Relaxed structures from a DFT study of AlMe2Cl adsorbed on hydroxylated wurtzite ZnO(0001), with 5.6 bridging OH per nm²

They can include metastable forms and reference structures, such as a clean host or a free molecule. Learned potentials proposed many of the starting structures, and made any amorphous part.

A slab (AlC2ClH18O54Zn48), relaxed in r2SCAN+rVV10 with the first 54 atoms held:
124
Lattice="11.174 0 0 -5.587 9.677 0 0 0 33" pbc="T T F"
H 0.863 1.576 5
H 6.45 1.576 5
H 0.863 4.802 5
H 6.45 4.801 5
H 0.863 8.027 5
H 6.45 8.027 5
O 0.86 1.577 5.964
O 6.447 1.577 5.964
O 3.672 3.197 5.997
O 9.259 3.197 5.997
O 0.86 4.803 5.964
O 6.447 4.803 5.964
O -1.915 6.423 5.997
O 3.672 6.423 5.997
O 0.86 8.028 5.964
O 6.447 8.029 5.964
O -1.915 9.648 5.997
O 3.672 9.649 5.997
Zn 4.475 1.585 6.592
Zn 10.062 1.585 6.592
Zn 1.898 3.19 6.626
Zn 7.486 3.19 6.626
Zn -1.112 4.81 6.592
Zn 4.475 4.81 6.592
Zn -3.688 6.416 6.626
Zn 1.899 6.416 6.626
Zn -1.112 8.036 6.592
Zn 4.475 8.036 6.592
Zn -3.688 9.642 6.626
Zn 1.898 9.642 6.626
O 4.606 1.587 8.586
O 10.193 1.587 8.586
O 1.752 3.179 8.559
O 7.339 3.179 8.559
O -0.981 4.812 8.586
O 4.606 4.812 8.586
O 1.752 6.405 8.559
O 7.339 6.405 8.559
O -0.981 8.038 8.586
O 4.606 8.038 8.586
O -3.836 9.63 8.559
O 1.752 9.63 8.559
Zn 3.638 3.2 9.166
Zn 9.225 3.2 9.166
Zn -1.949 6.425 9.166
Zn 3.638 6.425 9.166
Zn -1.949 9.651 9.166
Zn 3.638 9.651 9.166
Zn 0.864 1.565 9.272
Zn 6.451 1.565 9.272
Zn 0.864 4.791 9.272
Zn 6.451 4.79 9.272
Zn 0.864 8.016 9.272
Zn 6.451 8.016 9.272
O 3.603 3.228 11.122
O -1.969 6.384 11.149
O 3.609 6.435 11.11
O -1.99 9.663 11.141
O 3.589 9.658 11.148
O 0.891 1.553 11.243
O 6.394 1.558 11.207
O 9.242 3.175 11.164
O 0.901 4.84 11.213
O 6.465 4.8 11.217
O 6.468 7.982 11.242
O 0.859 8.052 11.202
Zn 4.545 4.835 11.743
Zn -1.035 8.036 11.699
Zn 4.541 8.027 11.744
Zn 10.174 1.538 11.768
Zn 4.506 1.621 11.79
Zn 7.359 3.15 11.79
Zn -0.97 4.807 11.762
Zn 1.796 3.218 11.896
Zn 7.4 6.376 11.936
Zn 1.81 6.469 11.911
Zn -3.794 9.593 11.911
Zn 1.753 9.652 11.92
O -1.115 8.026 13.624
O 4.372 1.707 13.728
O -0.898 4.727 13.737
O 4.602 4.911 13.662
O 4.527 8.066 13.665
O 10.211 1.523 13.777
O 7.399 3.079 13.752
O 1.735 3.228 13.846
O 1.827 6.632 13.841
O 7.285 0.047 13.885
O -3.818 9.506 13.938
O 7.456 6.276 13.978
Zn 9.266 3.16 14.077
Zn 0.909 1.56 14.347
Zn 3.575 9.616 14.348
Zn 6.384 4.644 14.373
Zn -1.782 6.361 14.37
Zn 6.325 7.87 14.43
Zn -1.893 9.66 14.353
Zn 3.643 3.398 14.54
Zn 0.661 8.096 14.544
Zn 6.189 1.594 14.564
Zn 0.978 4.986 14.595
Zn 3.7 6.43 14.567
O 5.56 3.266 15.697
O 2.745 4.871 15.738
O -0.227 6.413 15.708
O -0.329 9.644 15.695
O 5.202 7.11 15.941
H 8.278 2.608 16.213
H -1.31 3.456 16.245
O 3.983 9.476 16.302
H 4.42 8.592 16.385
H -0.447 9.639 16.649
Cl 1.127 1.473 16.732
H 5.6 3.295 16.657
H 2.75 4.826 16.697
H -0.31 6.431 16.665
H 5.543 6.562 16.653
C 9.185 2.792 16.806
Al 10.106 1.121 17.357
H 8.854 3.396 17.659
C 10.188 0.63 19.246
H 5.18 9.392 19.404
H 9.192 0.452 19.663
H -0.519 1.409 19.856

A slab (AlC2ClH18O54Zn48), relaxed in r2SCAN+rVV10 with the first 54 atoms held:
124
Lattice="11.174 0 0 -5.587 9.677 0 0 0 33" pbc="T T F"
H 0.863 1.576 5
H 6.45 1.576 5
H 0.863 4.802 5
H 6.45 4.801 5
H 0.863 8.027 5
H 6.45 8.027 5
O 0.86 1.577 5.964
O 6.447 1.577 5.964
O 3.672 3.197 5.997
O 9.259 3.197 5.997
O 0.86 4.803 5.964
O 6.447 4.803 5.964
O -1.915 6.423 5.997
O 3.672 6.423 5.997
O 0.86 8.028 5.964
O 6.447 8.029 5.964
O -1.915 9.648 5.997
O 3.672 9.649 5.997
Zn 4.475 1.585 6.592
Zn 10.062 1.585 6.592
Zn 1.898 3.19 6.626
Zn 7.486 3.19 6.626
Zn -1.112 4.81 6.592
Zn 4.475 4.81 6.592
Zn -3.688 6.416 6.626
Zn 1.899 6.416 6.626
Zn -1.112 8.036 6.592
Zn 4.475 8.036 6.592
Zn -3.688 9.642 6.626
Zn 1.898 9.642 6.626
O 4.606 1.587 8.586
O 10.193 1.587 8.586
O 1.752 3.179 8.559
O 7.339 3.179 8.559
O -0.981 4.812 8.586
O 4.606 4.812 8.586
O 1.752 6.405 8.559
O 7.339 6.405 8.559
O -0.981 8.038 8.586
O 4.606 8.038 8.586
O -3.836 9.63 8.559
O 1.752 9.63 8.559
Zn 3.638 3.2 9.166
Zn 9.225 3.2 9.166
Zn -1.949 6.425 9.166
Zn 3.638 6.425 9.166
Zn -1.949 9.651 9.166
Zn 3.638 9.651 9.166
Zn 0.864 1.565 9.272
Zn 6.451 1.565 9.272
Zn 0.864 4.791 9.272
Zn 6.451 4.79 9.272
Zn 0.864 8.016 9.272
Zn 6.451 8.016 9.272
O 9.197 3.215 11.104
O -1.971 6.438 11.132
O 3.635 6.377 11.139
O 3.596 9.659 11.146
O 6.456 1.534 11.235
O 0.815 1.579 11.212
O 3.625 3.19 11.152
O 0.866 4.794 11.211
O 6.486 4.848 11.206
O 0.905 7.986 11.243
O 6.453 8.028 11.211
O -2.002 9.671 11.168
Zn -1.038 4.807 11.747
Zn -1.015 8.041 11.687
Zn 4.548 8.027 11.7
Zn 4.572 1.595 11.775
Zn 10.098 1.62 11.793
Zn 7.382 3.207 11.843
Zn 4.613 4.787 11.778
Zn 1.77 3.171 11.872
Zn 1.83 6.35 11.912
Zn 7.394 6.447 11.94
Zn 1.797 9.607 11.935
Zn -3.872 9.656 11.889
O 4.497 8.021 13.625
O -0.985 8.133 13.646
O 9.97 1.688 13.722
O 4.708 4.708 13.729
O -1.042 4.854 13.668
O 4.58 1.57 13.785
O 1.776 3.133 13.819
O 7.33 3.202 13.751
O 1.679 0.023 13.88
O 1.912 6.259 13.915
O -3.706 6.581 13.911
O 1.772 9.524 13.987
Zn -2.029 9.658 14.1
Zn 3.638 3.208 14.299
Zn 3.719 9.654 14.347
Zn 6.469 1.586 14.37
Zn 3.829 6.339 14.356
Zn -1.82 6.482 14.369
Zn 0.821 7.837 14.39
Zn 0.729 4.719 14.546
Zn 0.601 1.637 14.584
Zn 9.183 3.349 14.566
Zn 6.546 4.91 14.611
Zn 6.247 8.075 14.592
O -0.117 3.246 15.733
O 5.385 6.449 15.697
O -0.196 6.581 15.682
O 5.286 9.656 15.706
O 7.924 4.229 15.993
H -0.914 9.21 16.143
H 3.103 0.394 16.314
O 6.427 1.991 16.331
H 6.993 2.8 16.411
H 5.254 6.377 16.646
H -0.256 6.726 16.631
H -0.072 3.271 16.693
Cl 3.589 3.493 16.686
H 8.251 4.762 16.723
H 5.157 9.658 16.658
C 4.054 0.148 16.812
Al 5.001 1.804 17.37
H -1.809 9.166 17.642
C 5.345 2.162 19.26
H 5.829 3.132 19.409
H 6.002 1.407 19.703
H 4.425 2.172 19.852

A slab (AlC2ClH18O54Zn48), relaxed in r2SCAN+rVV10 with the first 54 atoms held:
124
Lattice="11.174 0 0 -5.587 9.677 0 0 0 33" pbc="T T F"
H 0.863 1.576 5
H 6.45 1.576 5
H 0.863 4.802 5
H 6.45 4.801 5
H 0.863 8.027 5
H 6.45 8.027 5
O 0.86 1.577 5.964
O 6.447 1.577 5.964
O 3.672 3.197 5.997
O 9.259 3.197 5.997
O 0.86 4.803 5.964
O 6.447 4.803 5.964
O -1.915 6.423 5.997
O 3.672 6.423 5.997
O 0.86 8.028 5.964
O 6.447 8.029 5.964
O -1.915 9.648 5.997
O 3.672 9.649 5.997
Zn 4.475 1.585 6.592
Zn 10.062 1.585 6.592
Zn 1.898 3.19 6.626
Zn 7.486 3.19 6.626
Zn -1.112 4.81 6.592
Zn 4.475 4.81 6.592
Zn -3.688 6.416 6.626
Zn 1.899 6.416 6.626
Zn -1.112 8.036 6.592
Zn 4.475 8.036 6.592
Zn -3.688 9.642 6.626
Zn 1.898 9.642 6.626
O 4.606 1.587 8.586
O 10.193 1.587 8.586
O 1.752 3.179 8.559
O 7.339 3.179 8.559
O -0.981 4.812 8.586
O 4.606 4.812 8.586
O 1.752 6.405 8.559
O 7.339 6.405 8.559
O -0.981 8.038 8.586
O 4.606 8.038 8.586
O -3.836 9.63 8.559
O 1.752 9.63 8.559
Zn 3.638 3.2 9.166
Zn 9.225 3.2 9.166
Zn -1.949 6.425 9.166
Zn 3.638 6.425 9.166
Zn -1.949 9.651 9.166
Zn 3.638 9.651 9.166
Zn 0.864 1.565 9.272
Zn 6.451 1.565 9.272
Zn 0.864 4.791 9.272
Zn 6.451 4.79 9.272
Zn 0.864 8.016 9.272
Zn 6.451 8.016 9.272
O 3.58 3.216 11.147
O 9.18 3.208 11.144
O -1.974 6.439 11.105
O 3.632 9.609 11.141
O -1.97 9.666 11.132
O 6.484 1.536 11.241
O 0.872 1.585 11.213
O 0.818 4.794 11.214
O 6.458 4.758 11.232
O 3.625 6.418 11.171
O 0.863 8.026 11.211
O 6.488 8.075 11.208
Zn 4.562 1.601 11.702
Zn 10.143 1.584 11.695
Zn -1.042 8.037 11.747
Zn -1.075 4.841 11.792
Zn 4.571 4.79 11.76
Zn 7.383 6.428 11.839
Zn 4.619 8.029 11.767
Zn 1.81 0.002 11.937
Zn 1.741 3.203 11.921
Zn 7.382 3.151 11.934
Zn 1.746 6.396 11.854
Zn 1.823 9.586 11.919
O 10.09 1.579 13.619
O 4.585 1.698 13.644
O -1.203 4.91 13.721
O 7.324 6.424 13.747
O 4.709 7.954 13.742
O -1.047 8.078 13.669
O 4.581 4.789 13.762
O 1.762 6.37 13.82
O 1.876 0.124 13.911
O 1.699 3.255 13.897
O 1.905 9.495 13.92
O 7.357 3.069 13.982
Zn 3.636 6.427 14.095
Zn 3.579 3.21 14.3
Zn 3.77 0.044 14.357
Zn 6.379 1.398 14.405
Zn 9.296 3.202 14.353
Zn 6.464 4.802 14.364
Zn 3.817 9.592 14.357
Zn 0.667 1.631 14.584
Zn 0.598 4.84 14.587
Zn -1.991 6.569 14.557
Zn 0.716 7.962 14.563
Zn -4.608 8.133 14.607
O 5.387 0.109 15.679
O -0.32 3.196 15.709
O -0.103 6.46 15.735
O 5.371 9.676 15.705
O -3.251 7.434 15.996
H 2.778 6.162 16.242
O 6.406 5.195 16.323
H 4.086 7.383 16.324
H 6.982 5.996 16.402
H 5.281 0.362 16.601
H 10.853 0.038 16.659
Cl 4.011 3.131 16.668
H -0.431 3.211 16.663
H -0.112 6.492 16.695
H -2.912 7.977 16.713
C 3.629 6.525 16.839
Al 4.947 5.123 17.341
H 3.161 6.948 17.737
C 5.343 4.904 19.242
H 6.005 4.054 19.431
H 5.84 5.79 19.653
H 4.439 4.748 19.838

A slab (AlC2ClH18O54Zn48), relaxed in r2SCAN+rVV10 with the first 54 atoms held:
124
Lattice="11.174 0 0 -5.587 9.677 0 0 0 33" pbc="T T F"
H 0.863 1.576 5
H 6.45 1.576 5
H 0.863 4.802 5
H 6.45 4.801 5
H 0.863 8.027 5
H 6.45 8.027 5
O 0.86 1.577 5.964
O 6.447 1.577 5.964
O 3.672 3.197 5.997
O 9.259 3.197 5.997
O 0.86 4.803 5.964
O 6.447 4.803 5.964
O -1.915 6.423 5.997
O 3.672 6.423 5.997
O 0.86 8.028 5.964
O 6.447 8.029 5.964
O -1.915 9.648 5.997
O 3.672 9.649 5.997
Zn 4.475 1.585 6.592
Zn 10.062 1.585 6.592
Zn 1.898 3.19 6.626
Zn 7.486 3.19 6.626
Zn -1.112 4.81 6.592
Zn 4.475 4.81 6.592
Zn -3.688 6.416 6.626
Zn 1.899 6.416 6.626
Zn -1.112 8.036 6.592
Zn 4.475 8.036 6.592
Zn -3.688 9.642 6.626
Zn 1.898 9.642 6.626
O 4.606 1.587 8.586
O 10.193 1.587 8.586
O 1.752 3.179 8.559
O 7.339 3.179 8.559
O -0.981 4.812 8.586
O 4.606 4.812 8.586
O 1.752 6.405 8.559
O 7.339 6.405 8.559
O -0.981 8.038 8.586
O 4.606 8.038 8.586
O -3.836 9.63 8.559
O 1.752 9.63 8.559
Zn 3.638 3.2 9.166
Zn 9.225 3.2 9.166
Zn -1.949 6.425 9.166
Zn 3.638 6.425 9.166
Zn -1.949 9.651 9.166
Zn 3.638 9.651 9.166
Zn 0.864 1.565 9.272
Zn 6.451 1.565 9.272
Zn 0.864 4.791 9.272
Zn 6.451 4.79 9.272
Zn 0.864 8.016 9.272
Zn 6.451 8.016 9.272
O 3.587 3.22 11.13
O 9.153 3.2 11.142
O -1.965 6.428 11.122
O 3.664 6.4 11.129
O -1.988 9.62 11.135
O 9.192 0.004 11.155
O 6.458 1.53 11.223
O 0.835 1.56 11.239
O 0.87 4.804 11.208
O 6.477 4.814 11.219
O 0.876 8.006 11.244
O 6.473 8.053 11.206
Zn 4.534 1.584 11.658
Zn -1.039 4.809 11.715
Zn 4.575 8.05 11.689
Zn 10.118 1.627 11.807
Zn 4.596 4.785 11.786
Zn -1.04 8.018 11.785
Zn 1.757 3.179 11.889
Zn 7.323 3.175 11.908
Zn 1.843 6.387 11.851
Zn 7.393 6.444 11.897
Zn -3.795 9.642 11.94
Zn 1.798 9.609 11.926
O 4.483 1.62 13.575
O -1.005 4.792 13.641
O 4.551 8.08 13.614
O 4.665 4.723 13.739
O -1.03 8.014 13.742
O 10.028 1.738 13.784
O 1.975 6.346 13.826
O -3.743 6.557 13.833
O 1.826 0 13.93
O 7.184 3.096 13.883
O 1.686 3.188 13.86
O 1.799 9.532 13.978
Zn 3.603 3.203 14.296
Zn 3.865 6.4 14.327
Zn 6.259 1.45 14.383
Zn 9.078 3.345 14.373
Zn 0.776 4.858 14.434
Zn 0.812 7.85 14.391
Zn -1.856 9.667 14.353
Zn 3.733 9.674 14.362
Zn 0.705 1.548 14.531
Zn -1.882 6.338 14.524
Zn 6.506 4.942 14.596
Zn 6.313 8.071 14.555
O 8.333 4.749 15.697
O -0.031 6.439 15.661
O 5.418 6.447 15.686
O 5.323 9.658 15.677
O 5.049 0.589 15.85
H 4.133 1.99 16.344
O 3.635 2.837 16.256
H 5.365 0.007 16.548
H 10.858 0.109 16.628
Cl 0.408 3.113 16.639
H 8.427 4.658 16.649
H 0.102 6.312 16.605
H 5.237 6.451 16.629
H 2.597 5.883 16.66
Al 2.537 3.421 17.523
C 2.66 5.386 17.638
H 3.607 5.695 18.096
H 1.865 5.813 18.259
H 2.446 1.237 18.873
C 2.608 2.292 19.118
H 3.579 2.354 19.621
H 1.85 2.565 19.858

A slab (AlC2ClH18O54Zn48), relaxed in r2SCAN+rVV10 with the first 54 atoms held:
124
Lattice="11.174 0 0 -5.587 9.677 0 0 0 33" pbc="T T F"
H 0.863 1.576 5
H 6.45 1.576 5
H 0.863 4.802 5
H 6.45 4.801 5
H 0.863 8.027 5
H 6.45 8.027 5
O 0.86 1.577 5.964
O 6.447 1.577 5.964
O 3.672 3.197 5.997
O 9.259 3.197 5.997
O 0.86 4.803 5.964
O 6.447 4.803 5.964
O -1.915 6.423 5.997
O 3.672 6.423 5.997
O 0.86 8.028 5.964
O 6.447 8.029 5.964
O -1.915 9.648 5.997
O 3.672 9.649 5.997
Zn 4.475 1.585 6.592
Zn 10.062 1.585 6.592
Zn 1.898 3.19 6.626
Zn 7.486 3.19 6.626
Zn -1.112 4.81 6.592
Zn 4.475 4.81 6.592
Zn -3.688 6.416 6.626
Zn 1.899 6.416 6.626
Zn -1.112 8.036 6.592
Zn 4.475 8.036 6.592
Zn -3.688 9.642 6.626
Zn 1.898 9.642 6.626
O 4.606 1.587 8.586
O 10.193 1.587 8.586
O 1.752 3.179 8.559
O 7.339 3.179 8.559
O -0.981 4.812 8.586
O 4.606 4.812 8.586
O 1.752 6.405 8.559
O 7.339 6.405 8.559
O -0.981 8.038 8.586
O 4.606 8.038 8.586
O -3.836 9.63 8.559
O 1.752 9.63 8.559
Zn 3.638 3.2 9.166
Zn 9.225 3.2 9.166
Zn -1.949 6.425 9.166
Zn 3.638 6.425 9.166
Zn -1.949 9.651 9.166
Zn 3.638 9.651 9.166
Zn 0.864 1.565 9.272
Zn 6.451 1.565 9.272
Zn 0.864 4.791 9.272
Zn 6.451 4.79 9.272
Zn 0.864 8.016 9.272
Zn 6.451 8.016 9.272
O 3.577 3.184 11.117
O 9.172 3.159 11.15
O -1.988 6.381 11.129
O 3.626 6.468 11.13
O -1.987 9.619 11.113
O 0.873 1.602 11.24
O 6.448 1.564 11.21
O 0.885 4.843 11.24
O 6.457 4.793 11.204
O 0.872 8.044 11.218
O 6.478 8.007 11.24
O 3.619 9.636 11.168
Zn 4.543 1.568 11.691
Zn -1.035 4.774 11.711
Zn 4.546 4.812 11.66
Zn -1.036 8.004 11.698
Zn 10.148 1.571 11.777
Zn 4.59 8.041 11.811
Zn 1.787 3.224 11.922
Zn 7.328 3.18 11.919
Zn 7.379 6.372 11.934
Zn 1.824 6.468 11.911
Zn -3.793 9.644 11.878
Zn 1.78 9.651 11.929
O 4.452 1.53 13.605
O 4.459 4.788 13.558
O -1.086 7.942 13.623
O -1.03 4.686 13.66
O 10.19 1.568 13.757
O 4.673 8.067 13.785
O 1.807 -0.001 13.862
O 7.26 3.163 13.887
O 7.404 6.285 13.921
O 1.877 6.551 13.903
O 1.768 9.67 13.909
O 1.757 3.303 13.951
Zn 9.144 3.148 14.285
Zn 3.701 3.18 14.316
Zn -1.882 9.57 14.35
Zn 0.832 1.61 14.443
Zn 0.776 4.976 14.377
Zn -1.87 6.324 14.371
Zn 3.773 6.412 14.419
Zn 3.644 9.625 14.372
Zn 6.522 7.971 14.469
Zn 6.201 1.544 14.579
Zn 6.168 4.739 14.596
Zn 0.674 8.058 14.56
O 5.214 3.041 15.68
O -0.225 6.287 15.658
O -0.303 9.555 15.675
O 5.016 5.888 15.864
H 2.056 1.605 16.101
O 9.815 0.076 16.3
O 9.376 2.877 16.265
H 5.441 6.532 16.443
H 4.808 9.009 16.524
H 5.082 3.258 16.607
H -0.303 6.204 16.613
H -0.448 9.525 16.624
C 1.195 1.978 16.676
Cl -4.069 8.178 16.688
H 1.368 3.048 16.831
H 8.723 3.292 16.833
Al -0.787 1.607 17.038
H 1.409 1.474 17.63
C 10.115 1.67 18.972
H 9.057 1.608 19.244
H -0.666 2.584 19.43
H 10.611 0.834 19.475

A slab (H12O54Zn48), relaxed in r2SCAN+rVV10 with the first 54 atoms held:
114
Lattice="11.174 0 0 -5.587 9.677 0 0 0 29" pbc="T T F"
H 0.863 1.576 5
H 6.45 1.576 5
H 0.863 4.802 5
H 6.45 4.801 5
H 0.863 8.027 5
H 6.45 8.027 5
O 0.86 1.577 5.964
O 6.447 1.577 5.964
O 3.672 3.197 5.997
O 9.259 3.197 5.997
O 0.86 4.803 5.964
O 6.447 4.803 5.964
O -1.915 6.423 5.997
O 3.672 6.423 5.997
O 0.86 8.028 5.964
O 6.447 8.029 5.964
O -1.915 9.648 5.997
O 3.672 9.649 5.997
Zn 4.475 1.585 6.592
Zn 10.062 1.585 6.592
Zn 1.898 3.19 6.626
Zn 7.486 3.19 6.626
Zn -1.112 4.81 6.592
Zn 4.475 4.81 6.592
Zn -3.688 6.416 6.626
Zn 1.899 6.416 6.626
Zn -1.112 8.036 6.592
Zn 4.475 8.036 6.592
Zn -3.688 9.642 6.626
Zn 1.898 9.642 6.626
O 4.606 1.587 8.586
O 10.193 1.587 8.586
O 1.752 3.179 8.559
O 7.339 3.179 8.559
O -0.981 4.812 8.586
O 4.606 4.812 8.586
O 1.752 6.405 8.559
O 7.339 6.405 8.559
O -0.981 8.038 8.586
O 4.606 8.038 8.586
O -3.836 9.63 8.559
O 1.752 9.63 8.559
Zn 3.638 3.2 9.166
Zn 9.225 3.2 9.166
Zn -1.949 6.425 9.166
Zn 3.638 6.425 9.166
Zn -1.949 9.651 9.166
Zn 3.638 9.651 9.166
Zn 0.864 1.565 9.272
Zn 6.451 1.565 9.272
Zn 0.864 4.791 9.272
Zn 6.451 4.79 9.272
Zn 0.864 8.016 9.272
Zn 6.451 8.016 9.272
O 3.57 3.204 11.129
O -1.949 6.397 11.133
O 3.612 6.439 11.117
O 3.588 9.621 11.138
O -1.999 9.659 11.139
O 0.897 1.547 11.227
O 6.42 1.551 11.226
O 9.183 3.22 11.156
O 0.919 4.799 11.226
O 6.44 4.808 11.202
O 6.454 7.993 11.249
O 0.881 8.069 11.209
Zn 10.153 1.557 11.622
Zn -0.959 4.819 11.736
Zn 4.527 4.813 11.727
Zn -1.019 8.047 11.681
Zn 4.516 1.613 11.77
Zn 7.298 3.18 11.848
Zn 4.539 8.019 11.794
Zn 7.407 6.372 11.897
Zn 1.803 6.457 11.891
Zn -3.799 9.6 11.928
Zn 1.782 3.171 11.981
Zn 1.786 9.655 11.978
O 10.124 1.61 13.557
O 4.545 4.838 13.635
O -1.057 8.044 13.605
O 4.417 1.673 13.703
O -0.874 4.739 13.721
O 4.53 8.035 13.749
O 7.326 3.183 13.835
O 1.804 6.6 13.825
Zn 9.203 3.216 13.913
O 7.52 6.283 13.878
O 7.398 0.058 13.972
O 1.686 3.093 13.963
O -3.807 9.501 13.967
Zn -1.758 6.383 14.332
Zn -1.876 9.654 14.319
Zn 9.314 0.022 14.398
Zn 0.713 1.458 14.432
Zn 6.373 7.83 14.398
Zn 3.631 3.332 14.538
Zn 3.676 6.37 14.511
Zn 0.701 8.104 14.534
Zn 6.215 1.613 14.582
Zn 6.286 4.776 14.553
Zn 0.963 4.951 14.597
O 5.451 3.199 15.742
O 2.71 4.875 15.744
O -0.236 6.418 15.711
O 5.539 6.485 15.725
O -0.314 9.628 15.697
O 10.661 0.602 15.824
H 10.971 0.011 16.515
H 5.416 3.217 16.702
H 2.727 4.889 16.703
H -0.355 6.449 16.663
H 5.57 6.487 16.685
H -0.415 9.608 16.652
